Relaxed structures from a DFT study of As on C's site at the quadruple Shockley stacking fault (4,4) on (0001) in SiC (P63mc); 4H polytype

They can include metastable forms, forms that only their symmetry keeps from distorting, and reference structures, such as a clean host or a free molecule. Many lattices were held, and may come from another functional. Learned potentials proposed many of the starting structures, and made any amorphous part.

A periodic cell with the fault and a point defect at one site (1 As, 143 C and 144 Si atoms, charge +1), relaxed in r2SCAN:
288
Lattice="9.2277 -5.3276 0 0 10.6552 0 0 0 30.1986" pbc="T T T"
Si 4.614 -2.664 0.011
Si 7.69 -2.664 0.011
Si 0 -0.001 0.012
Si 3.076 -0.001 0.011
Si 6.153 -0.001 0.012
Si 1.538 2.663 0.011
Si 4.614 2.663 0.011
Si 7.69 2.663 0.011
Si 0.001 5.327 0.011
Si 3.076 5.327 0.012
Si 6.152 5.327 0.011
Si 1.538 7.991 0.011
C 4.614 -2.665 1.9
C 7.69 -2.665 1.9
C 0 -0.001 1.9
C 3.076 -0.001 1.9
C 6.152 -0.001 1.9
C 1.538 2.663 1.9
C 4.614 2.663 1.9
C 7.69 2.663 1.9
C 0 5.327 1.9
C 3.076 5.327 1.9
C 6.152 5.327 1.9
C 1.538 7.99 1.9
Si 6.152 -3.553 2.522
Si 1.538 -0.889 2.522
Si 4.614 -0.889 2.522
Si 7.69 -0.889 2.522
Si 0 1.775 2.522
Si 3.076 1.775 2.522
Si 6.152 1.775 2.522
Si 1.538 4.439 2.522
Si 4.614 4.439 2.522
Si 7.69 4.439 2.522
Si 0 7.103 2.522
Si 3.076 7.103 2.522
C 6.152 -3.553 4.406
C 4.615 -0.889 4.406
C 7.69 -0.889 4.407
C 0 1.775 4.406
C 3.076 1.775 4.406
C 6.152 1.775 4.407
C 1.538 4.439 4.406
C 4.614 4.439 4.406
C 7.69 4.439 4.407
C 0 7.103 4.406
C 3.076 7.103 4.407
C 1.538 9.766 4.406
Si 3.076 -1.776 5.032
Si 6.152 -1.777 5.034
Si 1.538 0.887 5.033
Si 4.614 0.887 5.033
Si 7.691 0.887 5.034
Si 0.001 3.551 5.032
Si 3.076 3.551 5.033
Si 6.152 3.551 5.032
Si 1.538 6.215 5.034
Si 4.614 6.215 5.034
Si 7.689 6.214 5.034
Si 0 8.878 5.034
C 3.076 -1.776 6.924
C 6.153 -1.777 6.927
C 1.538 0.887 6.925
C 4.614 0.887 6.925
C 7.691 0.886 6.927
C 0.001 3.55 6.924
C 3.076 3.551 6.925
C 6.151 3.55 6.924
C 9.227 3.55 6.927
C 1.538 6.216 6.927
C 4.614 6.216 6.927
C 7.689 6.214 6.927
Si 6.152 -3.553 7.547
Si 4.615 -0.889 7.542
Si 7.692 -0.89 7.543
Si -0.001 1.774 7.542
Si 3.076 1.775 7.542
Si 6.153 1.774 7.542
Si 1.538 4.439 7.542
Si 4.614 4.439 7.542
Si 7.687 4.437 7.543
Si 0 7.102 7.547
Si 3.076 7.105 7.543
Si 1.537 9.766 7.542
C 6.152 -3.553 9.439
C 9.227 -3.554 9.432
C 4.616 -0.889 9.432
C 7.695 -0.892 9.432
C 3.076 1.775 9.431
C 6.153 1.774 9.432
C 1.539 4.441 9.432
C 4.613 4.441 9.432
C 7.684 4.436 9.432
C 0 7.103 9.439
C 3.076 7.109 9.432
C 1.536 9.766 9.432
Si 3.076 -0.003 10.046
Si 6.159 -0.005 10.043
Si 1.536 2.664 10.046
Si 4.616 2.664 10.046
Si 3.076 5.335 10.043
Si 9.22 5.322 10.043
Si 4.614 -2.662 10.057
Si 7.692 -2.666 10.057
Si 7.688 2.662 10.057
Si 0.002 5.326 10.057
Si 6.15 5.326 10.057
Si 1.538 7.993 10.057
C 3.076 -0.002 11.938
C 6.169 -0.01 11.93
C 1.537 2.664 11.938
C 4.616 2.664 11.938
C 3.076 5.346 11.93
C 9.211 5.317 11.93
C 4.615 -2.66 11.952
C 7.694 -2.667 11.952
C 7.686 2.66 11.953
C 0.004 5.325 11.952
C 6.148 5.325 11.953
C 1.537 7.995 11.952
Si 1.515 0.874 12.523
Si 4.637 0.874 12.523
Si 3.076 3.578 12.522
Si 3.076 -1.774 12.572
Si 6.157 -1.779 12.569
Si 7.695 0.884 12.569
Si 0.002 3.55 12.572
Si 6.15 3.55 12.572
Si 9.222 3.548 12.569
Si 1.539 6.221 12.569
Si 4.614 6.221 12.569
Si 7.685 6.212 12.569
C 1.506 0.869 14.406
C 4.647 0.869 14.406
C 3.077 3.588 14.406
C 3.076 -1.77 14.475
C 6.159 -1.777 14.465
C 7.694 0.882 14.465
C 0.006 3.548 14.475
C 6.147 3.548 14.475
C 9.221 3.55 14.465
C 1.541 6.221 14.465
C 4.612 6.221 14.465
C 7.686 6.21 14.465
Si 3.076 1.775 14.787
Si 6.152 -3.552 15.094
Si 9.218 -3.558 15.09
Si 4.625 -0.894 15.09
Si 7.694 -0.891 15.1
Si 6.163 1.769 15.09
Si 7.686 4.437 15.1
Si 1.539 4.451 15.09
Si 4.614 4.451 15.09
Si 0 7.103 15.094
Si 3.076 7.108 15.1
Si 1.528 9.761 15.09
C 6.152 -3.552 16.994
C 9.167 -3.559 16.999
C 4.651 -0.937 16.999
C 7.7 -0.894 17
As 3.077 1.775 16.994
C 6.214 1.768 16.999
C 7.681 4.434 17
C 1.514 4.496 16.999
C 4.639 4.496 17
C 0.001 7.103 16.994
C 3.077 7.115 17
C 1.502 9.718 16.999
Si 3.077 -1.776 17.636
Si 6.184 -1.807 17.633
Si 7.733 0.876 17.633
Si 9.197 3.52 17.633
Si 0.001 3.551 17.636
Si 6.152 3.551 17.636
Si 7.648 6.203 17.633
Si 1.528 6.258 17.633
Si 4.626 6.258 17.633
Si 1.292 0.745 17.739
Si 4.861 0.745 17.738
Si 3.077 3.836 17.738
C 3.077 -1.773 19.519
C 6.162 -1.78 19.523
C 7.699 0.882 19.523
C 9.219 3.547 19.523
C 0.003 3.55 19.519
C 6.15 3.55 19.519
C 1.54 6.226 19.523
C 4.613 6.226 19.523
C 7.682 6.209 19.523
C 1.505 0.868 19.577
C 4.649 0.868 19.576
C 3.077 3.59 19.576
Si 4.619 -2.658 20.159
Si 7.694 -2.67 20.159
Si 3.077 -0.012 20.168
Si 6.183 -0.018 20.197
Si 1.529 2.67 20.168
Si 4.625 2.67 20.168
Si 7.687 2.657 20.159
Si 0.008 5.328 20.159
Si 6.145 5.328 20.159
Si 9.198 5.31 20.197
Si 3.077 5.363 20.196
Si 1.535 7.998 20.159
C 4.615 -2.66 22.039
C 7.694 -2.666 22.039
C 3.077 0 22.043
C 1.539 2.664 22.043
C 4.615 2.664 22.043
C 7.688 2.661 22.039
C 0.005 5.326 22.039
C 6.149 5.326 22.039
C 1.538 7.995 22.039
C 6.165 -0.007 22.062
C 3.077 5.342 22.061
C 9.216 5.32 22.062
Si 6.153 -3.552 22.671
Si 4.617 -0.889 22.678
Si 7.7 -0.893 22.682
Si -0.001 1.774 22.678
Si 3.077 1.776 22.674
Si 6.155 1.774 22.678
Si 1.539 4.442 22.678
Si 4.614 4.442 22.678
Si 7.681 4.434 22.682
Si 0.001 7.103 22.671
Si 3.077 7.114 22.681
Si 1.537 9.767 22.678
C 6.153 -3.552 24.55
C 0.001 7.103 24.55
C 1.539 -0.888 24.554
C 4.615 -0.888 24.554
C 7.695 -0.89 24.557
C 0.001 1.776 24.554
C 3.077 1.776 24.552
C 6.153 1.776 24.554
C 1.539 4.44 24.554
C 4.615 4.44 24.554
C 7.686 4.437 24.557
C 3.077 7.108 24.556
Si 7.69 -4.44 25.187
Si 3.077 -1.774 25.191
Si 6.154 -1.777 25.187
Si 1.539 0.888 25.188
Si 4.615 0.888 25.188
Si 7.692 0.887 25.187
Si 0.003 3.551 25.191
Si 3.077 3.552 25.188
Si 6.151 3.551 25.191
Si 1.539 6.217 25.187
Si 4.615 6.217 25.187
Si 0 8.879 25.187
C 7.69 -4.44 27.072
C 3.077 -1.775 27.075
C 6.153 -1.776 27.072
C 1.539 0.888 27.073
C 4.614 0.888 27.072
C 7.691 0.888 27.072
C 0.002 3.551 27.075
C 3.077 3.551 27.072
C 6.152 3.551 27.075
C 1.539 6.215 27.072
C 4.615 6.215 27.072
C 0.001 8.879 27.072
Si 6.153 -3.552 27.698
Si 1.538 -0.888 27.699
Si 4.615 -0.888 27.699
Si 7.691 -0.888 27.699
Si 0.001 1.775 27.699
Si 3.077 1.776 27.699
Si 6.152 1.775 27.699
Si 1.539 4.44 27.699
Si 4.614 4.44 27.699
Si 7.69 4.439 27.698
Si 0.001 7.103 27.698
Si 3.077 7.103 27.698
C 6.152 -3.552 29.579
C 1.538 -0.888 29.579
C 4.615 -0.888 29.579
C 7.69 -0.889 29.579
C 0.001 1.775 29.579
C 3.076 1.775 29.579
C 6.152 1.775 29.579
C 1.539 4.439 29.579
C 4.614 4.439 29.579
C 7.69 4.439 29.579
C 0.001 7.103 29.579
C 3.076 7.103 29.579

A periodic cell with the fault and a point defect at one site (1 As, 143 C and 144 Si atoms, charge +1), relaxed in r2SCAN:
288
Lattice="9.2277 -5.3276 0 0 10.6552 0 0 0 30.1986" pbc="T T T"
Si 4.614 -2.664 0.005
Si 7.69 -2.664 0.005
Si 0 -0.001 0.005
Si 3.076 -0.001 0.005
Si 6.152 -0.001 0.005
Si 1.538 2.663 0.005
Si 4.614 2.663 0.005
Si 7.69 2.664 0.005
Si 0 5.327 0.004
Si 3.076 5.327 0.005
Si 6.152 5.327 0.005
Si 1.538 7.991 0.005
C 4.614 -2.664 1.895
C 7.689 -2.664 1.895
C 0 -0.001 1.896
C 3.076 -0.001 1.896
C 6.152 -0.001 1.895
C 1.538 2.663 1.896
C 4.614 2.663 1.895
C 7.689 2.663 1.895
C 0 5.327 1.895
C 3.076 5.327 1.895
C 6.151 5.327 1.895
C 1.538 7.991 1.895
Si 1.538 -0.889 2.515
Si 4.614 -0.889 2.515
Si 7.69 -0.888 2.514
Si 0 1.775 2.515
Si 3.076 1.775 2.515
Si 6.152 1.775 2.514
Si 1.538 4.44 2.514
Si 4.613 4.439 2.514
Si 7.689 4.439 2.514
Si -0.001 7.103 2.514
Si 3.076 7.103 2.514
Si 6.151 7.103 2.514
C 9.227 -3.552 4.402
C 4.614 -0.889 4.402
C 7.69 -0.888 4.401
C 3.075 1.775 4.402
C 6.151 1.775 4.401
C 9.226 1.775 4.401
C 1.537 4.44 4.402
C 4.613 4.44 4.401
C 7.688 4.438 4.402
C 3.076 7.103 4.401
C 6.151 7.102 4.401
C 1.537 9.766 4.402
Si 6.154 -1.778 5.025
Si 1.537 0.887 5.025
Si 4.614 0.887 5.025
Si 7.689 0.887 5.028
Si 6.149 3.55 5.025
Si -0.001 3.552 5.025
Si 3.075 3.552 5.025
Si 9.226 3.55 5.025
Si 1.537 6.218 5.025
Si 4.613 6.215 5.028
Si 7.688 6.215 5.026
Si 3.076 8.878 5.025
C 3.077 -1.777 6.92
C 6.156 -1.78 6.919
C 1.537 0.887 6.92
C 4.615 0.886 6.92
C 7.689 0.887 6.925
C 6.146 3.548 6.919
C 0 3.553 6.92
C 3.075 3.553 6.92
C 9.225 3.551 6.92
C 1.537 6.221 6.919
C 4.613 6.215 6.925
C 7.688 6.213 6.92
Si 9.225 -3.551 7.532
Si 4.621 -0.893 7.528
Si 7.691 -0.889 7.541
Si 3.077 1.776 7.532
Si 6.15 1.774 7.541
Si 9.227 1.777 7.541
Si 1.537 4.448 7.529
Si 4.612 4.439 7.541
Si 7.682 4.435 7.529
Si 3.076 7.104 7.541
Si 6.152 7.102 7.541
Si 1.537 9.764 7.532
C 9.226 -3.551 9.425
C 4.63 -0.898 9.414
C 7.692 -0.889 9.436
C 3.077 1.777 9.425
C 6.15 1.773 9.436
C 9.226 1.778 9.436
C 4.611 4.439 9.436
C 7.673 4.43 9.414
C 1.538 4.458 9.414
C 3.077 7.106 9.436
C 6.153 7.101 9.436
C 1.538 9.765 9.425
Si 3.1 -0.015 10.01
Si 1.538 2.692 10.01
Si 9.203 5.313 10.01
Si 4.617 -2.666 10.054
Si 7.689 -2.664 10.055
Si 6.155 -0.003 10.054
Si 4.614 2.664 10.055
Si 7.686 2.661 10.054
Si 0 5.331 10.054
Si 3.075 5.331 10.054
Si 6.148 5.325 10.054
Si 1.538 7.99 10.055
C 3.11 -0.02 11.896
C 1.538 2.703 11.896
C 9.194 5.308 11.896
C 4.617 -2.665 11.952
C 7.688 -2.663 11.955
C 6.154 -0.002 11.952
C 4.616 2.665 11.955
C 7.687 2.663 11.952
C 0.001 5.33 11.952
C 3.075 5.33 11.952
C 6.15 5.325 11.952
C 1.538 7.989 11.955
Si 1.538 0.888 12.26
Si 6.148 -1.774 12.583
Si 9.217 -1.769 12.572
Si 4.626 0.893 12.572
Si 7.69 0.888 12.575
Si 3.087 3.559 12.572
Si 6.156 3.553 12.583
Si 1.538 6.211 12.583
Si 4.614 6.215 12.575
Si 7.678 6.221 12.572
Si -0.001 8.866 12.572
Si 3.077 8.866 12.572
C 6.145 -1.772 14.479
C 9.196 -1.724 14.476
As 1.539 0.888 14.455
C 4.676 0.889 14.476
C 7.691 0.887 14.466
C 9.199 3.497 14.476
C 3.109 3.604 14.476
C 6.16 3.556 14.479
C 1.539 6.207 14.479
C 4.615 6.215 14.466
C 7.629 6.217 14.477
C 3.106 8.825 14.477
Si 4.617 -0.89 15.128
Si 7.663 -0.855 15.114
Si 9.213 1.735 15.114
Si 6.195 1.782 15.114
Si 1.539 4.442 15.128
Si 7.688 4.438 15.128
Si 4.642 4.473 15.114
Si 3.092 7.062 15.114
Si 6.11 7.11 15.114
Si 8.984 -3.411 15.214
Si 3.321 1.917 15.214
Si 1.539 9.485 15.214
C 4.61 -0.886 17.019
C 7.684 -0.883 17.01
C 6.161 1.778 17.01
C 9.227 1.767 17.01
C 1.539 4.433 17.019
C 4.621 4.445 17.01
C 7.696 4.442 17.019
C 3.079 7.095 17.01
C 6.145 7.105 17.01
C 9.194 -3.532 17.058
C 3.111 1.795 17.058
C 1.539 9.727 17.058
Si 6.151 -1.775 17.646
Si 1.539 0.887 17.633
Si 7.691 0.887 17.65
Si 6.155 3.552 17.646
Si 1.539 6.213 17.646
Si 4.615 6.215 17.65
Si 9.22 -1.756 17.67
Si 4.636 0.884 17.67
Si 9.215 3.534 17.67
Si 3.085 3.571 17.67
Si 7.669 6.212 17.67
Si 3.09 8.862 17.67
C 6.154 -1.777 19.527
C 1.539 0.888 19.515
C 4.622 0.885 19.539
C 7.691 0.887 19.529
C 9.223 3.546 19.539
C -0.001 3.559 19.539
C 3.079 3.559 19.539
C 6.152 3.551 19.527
C 1.539 6.216 19.527
C 4.615 6.215 19.529
C 7.684 6.213 19.539
C 3.083 8.874 19.539
Si 4.62 -2.667 20.167
Si 7.689 -2.663 20.165
Si 3.079 -0.002 20.16
Si 6.157 -0.004 20.167
Si 1.539 2.665 20.16
Si 4.617 2.664 20.165
Si 7.686 2.661 20.167
Si 0.002 5.332 20.167
Si 3.077 5.332 20.167
Si 6.149 5.324 20.167
Si 1.539 7.989 20.165
Si -0.001 10.654 20.16
C 4.617 -2.665 22.043
C 7.691 -2.664 22.042
C 0.002 0 22.038
C 3.076 0 22.038
C 6.155 -0.002 22.043
C 1.539 2.663 22.038
C 4.615 2.663 22.042
C 7.689 2.662 22.043
C 0.001 5.329 22.043
C 3.077 5.329 22.043
C 6.151 5.326 22.043
C 1.539 7.991 22.042
Si 6.153 -3.553 22.673
Si 1.539 -0.888 22.669
Si 4.615 -0.889 22.67
Si 7.692 -0.888 22.673
Si 0.001 1.775 22.669
Si 3.077 1.775 22.669
Si 6.152 1.775 22.673
Si 1.539 4.44 22.67
Si 4.614 4.439 22.672
Si 7.691 4.439 22.67
Si 0.001 7.104 22.673
Si 3.077 7.104 22.673
C 1.539 -0.888 24.549
C 4.615 -0.888 24.549
C 0.001 1.775 24.549
C 3.077 1.775 24.549
C 1.539 4.439 24.549
C 7.691 4.439 24.549
C 6.153 -3.553 24.551
C 7.691 -0.889 24.551
C 6.152 1.775 24.551
C 4.614 4.439 24.551
C 0.001 7.103 24.551
C 3.077 7.103 24.551
Si 7.691 -4.44 25.182
Si 3.077 -1.776 25.182
Si 6.153 -1.776 25.182
Si 1.539 0.888 25.181
Si 4.614 0.888 25.182
Si 7.691 0.887 25.183
Si 0.001 3.551 25.182
Si 3.077 3.551 25.182
Si 6.153 3.551 25.182
Si 1.539 6.215 25.182
Si 4.615 6.215 25.183
Si 0.001 8.879 25.182
C 7.691 -4.44 27.069
C 3.077 -1.776 27.069
C 6.152 -1.776 27.069
C 1.539 0.887 27.068
C 4.614 0.887 27.069
C 7.691 0.887 27.069
C 0.001 3.551 27.069
C 3.077 3.551 27.069
C 6.153 3.551 27.069
C 1.539 6.215 27.069
C 4.615 6.215 27.069
C 0.001 8.879 27.069
Si 6.153 -3.552 27.692
Si 1.539 -0.888 27.692
Si 4.614 -0.888 27.692
Si 7.691 -0.888 27.692
Si 0.001 1.775 27.692
Si 3.077 1.775 27.692
Si 6.153 1.775 27.692
Si 1.539 4.439 27.692
Si 4.615 4.439 27.692
Si 7.691 4.439 27.692
Si 0.001 7.103 27.692
Si 3.077 7.103 27.692
C 6.152 -3.552 29.575
C 1.538 -0.888 29.575
C 4.614 -0.888 29.575
C 7.69 -0.888 29.575
C 0 1.775 29.575
C 3.076 1.775 29.575
C 6.152 1.775 29.575
C 1.538 4.439 29.574
C 4.614 4.439 29.575
C 7.69 4.439 29.574
C 0 7.103 29.575
C 3.076 7.103 29.575

A periodic cell with the fault and a point defect at one site (1 As, 143 C and 144 Si atoms, charge +1), relaxed in r2SCAN:
288
Lattice="9.2277 -5.3276 0 0 10.6552 0 0 0 30.1986" pbc="T T T"
Si 7.691 -2.666 0.018
Si 3.077 -0.002 0.018
Si 6.153 -0.002 0.019
Si 1.539 2.662 0.018
Si 4.614 2.662 0.018
Si 7.69 2.662 0.019
Si 0.001 5.326 0.019
Si 3.077 5.326 0.019
Si 6.152 5.326 0.018
Si 1.539 7.99 0.018
Si 4.615 7.99 0.018
Si 0.001 10.654 0.018
C 4.615 -2.665 1.905
C 7.691 -2.665 1.905
C 0.001 -0.001 1.905
C 3.077 -0.001 1.905
C 6.153 -0.002 1.905
C 1.539 2.663 1.905
C 4.615 2.662 1.905
C 7.691 2.662 1.905
C 0.001 5.326 1.905
C 3.077 5.326 1.905
C 6.153 5.326 1.905
C 1.539 7.99 1.905
Si 6.153 -3.553 2.529
Si 1.539 -0.889 2.529
Si 4.615 -0.889 2.529
Si 7.691 -0.889 2.529
Si 0.001 1.774 2.529
Si 3.077 1.774 2.529
Si 6.153 1.774 2.529
Si 1.539 4.438 2.529
Si 4.615 4.438 2.529
Si 7.691 4.438 2.529
Si 0.001 7.102 2.529
Si 3.077 7.102 2.529
C 6.153 -3.553 4.412
C 1.539 -0.889 4.412
C 4.615 -0.889 4.411
C 7.691 -0.889 4.412
C 0.001 1.775 4.412
C 3.077 1.775 4.412
C 6.152 1.775 4.412
C 1.539 4.439 4.411
C 4.615 4.439 4.412
C 7.69 4.439 4.411
C 0.001 7.103 4.412
C 3.077 7.103 4.412
Si 7.691 -4.441 5.04
Si 3.077 -1.776 5.04
Si 6.152 -1.777 5.04
Si 1.539 0.887 5.04
Si 4.615 0.887 5.04
Si 7.691 0.887 5.04
Si 0.001 3.551 5.04
Si 3.076 3.551 5.04
Si 6.153 3.551 5.04
Si 1.539 6.215 5.04
Si 4.615 6.215 5.04
Si 0.001 8.879 5.04
C 7.691 -4.44 6.931
C 3.077 -1.776 6.931
C 6.153 -1.777 6.931
C 1.539 0.887 6.932
C 4.614 0.887 6.931
C 7.691 0.887 6.931
C 0.001 3.551 6.931
C 3.076 3.551 6.931
C 6.152 3.551 6.931
C 1.539 6.215 6.931
C 4.615 6.215 6.931
C 0.001 8.879 6.931
Si 6.153 -3.553 7.551
Si 1.539 -0.889 7.551
Si 4.615 -0.889 7.551
Si 7.691 -0.889 7.551
Si 0.001 1.775 7.551
Si 3.077 1.775 7.551
Si 6.152 1.775 7.551
Si 1.539 4.439 7.551
Si 4.614 4.439 7.551
Si 7.69 4.439 7.551
Si 0.001 7.103 7.551
Si 3.077 7.103 7.551
C 6.153 -3.553 9.438
C 1.539 -0.888 9.439
C 4.615 -0.888 9.439
C 7.691 -0.889 9.438
C 0.001 1.775 9.439
C 3.076 1.776 9.439
C 6.152 1.775 9.438
C 1.538 4.44 9.439
C 4.613 4.439 9.438
C 7.69 4.439 9.439
C 0 7.104 9.438
C 3.077 7.104 9.438
Si 4.616 -2.665 10.058
Si 7.69 -2.664 10.058
Si 0 0 10.058
Si 3.077 0 10.058
Si 6.154 -0.002 10.058
Si 1.538 2.664 10.059
Si 4.615 2.664 10.058
Si 7.689 2.663 10.058
Si 0.001 5.329 10.058
Si 3.076 5.329 10.058
Si 6.151 5.326 10.058
Si 1.539 7.991 10.058
C 4.618 -2.666 11.948
C 7.691 -2.665 11.949
C 6.155 -0.003 11.948
C 4.614 2.663 11.949
C 7.687 2.662 11.948
C 0.001 5.331 11.948
C 3.076 5.331 11.948
C 6.149 5.325 11.948
C 1.538 7.992 11.949
C 0 -0.001 11.95
C 3.077 -0.001 11.95
C 1.538 2.665 11.951
Si 3.081 -1.78 12.562
Si 6.154 -1.777 12.57
Si 1.538 0.888 12.565
Si 4.62 0.885 12.562
Si 7.69 0.888 12.569
Si 9.223 3.548 12.562
Si 0 3.557 12.562
Si 3.077 3.558 12.562
Si 6.151 3.551 12.57
Si 1.538 6.217 12.57
Si 4.614 6.215 12.569
Si 7.685 6.213 12.562
C 4.625 0.884 14.45
C 9.219 3.544 14.45
C 7.679 6.211 14.45
C 3.085 8.872 14.45
C 6.153 -1.777 14.464
C 9.226 -1.765 14.45
C 1.538 0.888 14.47
C 7.69 0.888 14.464
C 3.078 3.563 14.45
C 6.151 3.551 14.464
C 1.538 6.216 14.464
C 4.614 6.215 14.464
Si 9.2 -3.536 15.047
Si 3.105 1.792 15.047
Si 1.538 9.734 15.046
Si 4.616 -0.889 15.085
Si 7.687 -0.885 15.089
Si 6.156 1.776 15.089
Si 9.227 1.772 15.089
Si 1.538 4.441 15.085
Si 4.617 4.442 15.089
Si 7.688 4.438 15.085
Si 3.077 7.1 15.089
Si 6.148 7.104 15.089
C 9.193 -3.532 16.937
C 3.111 1.796 16.937
C 1.538 9.726 16.937
C 4.616 -0.889 16.989
C 7.688 -0.886 16.99
C 6.155 1.776 16.99
C 1.538 4.441 16.989
C 4.615 4.441 16.99
C 7.688 4.438 16.989
C -0.001 7.101 16.99
C 3.077 7.101 16.99
C 6.149 7.103 16.99
Si 1.538 0.887 17.283
Si 3.087 -1.783 17.608
Si 6.156 -1.779 17.616
Si 4.626 0.881 17.608
Si 7.69 0.887 17.614
Si 6.148 3.549 17.616
Si 9.217 3.544 17.608
Si 0 3.564 17.608
Si 3.077 3.564 17.608
Si 1.538 6.219 17.616
Si 4.614 6.215 17.614
Si 7.678 6.209 17.608
C 6.159 -1.781 19.51
C 9.199 -1.722 19.511
As 1.538 0.887 19.488
C 4.676 0.884 19.512
C 7.69 0.887 19.506
C 6.145 3.547 19.51
C 9.195 3.498 19.511
C 3.105 3.605 19.511
C 1.538 6.222 19.51
C 4.614 6.215 19.506
C 7.629 6.212 19.511
C 3.109 8.826 19.512
Si 6.194 -0.011 20.146
Si 9.215 0.04 20.146
Si 7.66 2.632 20.147
Si 6.11 5.317 20.146
Si 3.089 5.368 20.146
Si 4.644 7.959 20.146
Si 7.687 -2.663 20.153
Si 3.318 -0.141 20.246
Si 4.618 2.665 20.153
Si 1.538 2.943 20.246
Si 8.986 5.186 20.246
Si 1.538 7.986 20.153
C 4.623 -2.669 22.036
C 7.691 -2.666 22.034
C 6.16 -0.007 22.036
C 4.613 2.662 22.034
C 7.681 2.659 22.037
C 0.001 5.336 22.036
C 3.075 5.336 22.036
C 6.144 5.32 22.036
C 1.538 7.991 22.034
C 3.109 -0.021 22.087
C 1.538 2.7 22.087
C 9.195 5.307 22.086
Si 9.218 -3.548 22.679
Si 4.643 -0.906 22.708
Si 7.697 -0.889 22.672
Si 3.086 1.78 22.679
Si 6.149 1.769 22.672
Si 9.224 1.78 22.672
Si 4.607 4.439 22.672
Si 7.661 4.422 22.708
Si 1.538 4.472 22.708
Si 3.08 7.108 22.672
Si 6.155 7.096 22.672
Si 1.538 9.755 22.679
C 4.626 -0.896 24.572
C 7.694 -0.891 24.552
C 0 1.774 24.555
C 3.077 1.774 24.555
C 6.15 1.772 24.552
C 4.611 4.437 24.552
C 7.678 4.431 24.572
C 1.538 4.452 24.572
C 0 7.105 24.552
C 3.077 7.105 24.552
C 6.155 7.099 24.552
C 1.539 9.765 24.555
Si 3.079 -1.778 25.195
Si 6.161 -1.783 25.199
Si 1.538 0.886 25.19
Si 4.616 0.884 25.195
Si 7.69 0.886 25.19
Si 6.144 3.545 25.199
Si 9.226 3.55 25.195
Si 0.001 3.552 25.194
Si 3.075 3.552 25.195
Si 1.538 6.224 25.199
Si 4.614 6.214 25.189
Si 7.689 6.212 25.194
C 3.077 -1.777 27.077
C 6.157 -1.78 27.08
C 1.539 0.886 27.075
C 4.614 0.885 27.077
C 7.69 0.886 27.075
C 0.001 3.55 27.077
C 3.076 3.55 27.077
C 6.149 3.548 27.08
C 1.539 6.218 27.08
C 4.615 6.214 27.075
C 7.691 6.213 27.077
C 0 8.878 27.077
Si 4.616 -0.891 27.705
Si 7.692 -0.89 27.706
Si 0.001 1.774 27.705
Si 3.076 1.774 27.705
Si 6.152 1.773 27.706
Si 1.539 4.44 27.705
Si 4.613 4.438 27.706
Si 7.689 4.437 27.705
Si 0 7.103 27.706
Si 3.077 7.103 27.706
Si 6.153 7.1 27.706
Si 1.539 9.766 27.705
C 1.539 -0.889 29.583
C 4.615 -0.89 29.584
C 7.691 -0.889 29.584
C 0.001 1.774 29.583
C 3.077 1.774 29.584
C 6.153 1.774 29.584
C 1.539 4.439 29.584
C 4.614 4.438 29.584
C 7.69 4.438 29.584
C 0 7.102 29.585
C 3.077 7.102 29.585
C 6.153 7.101 29.584
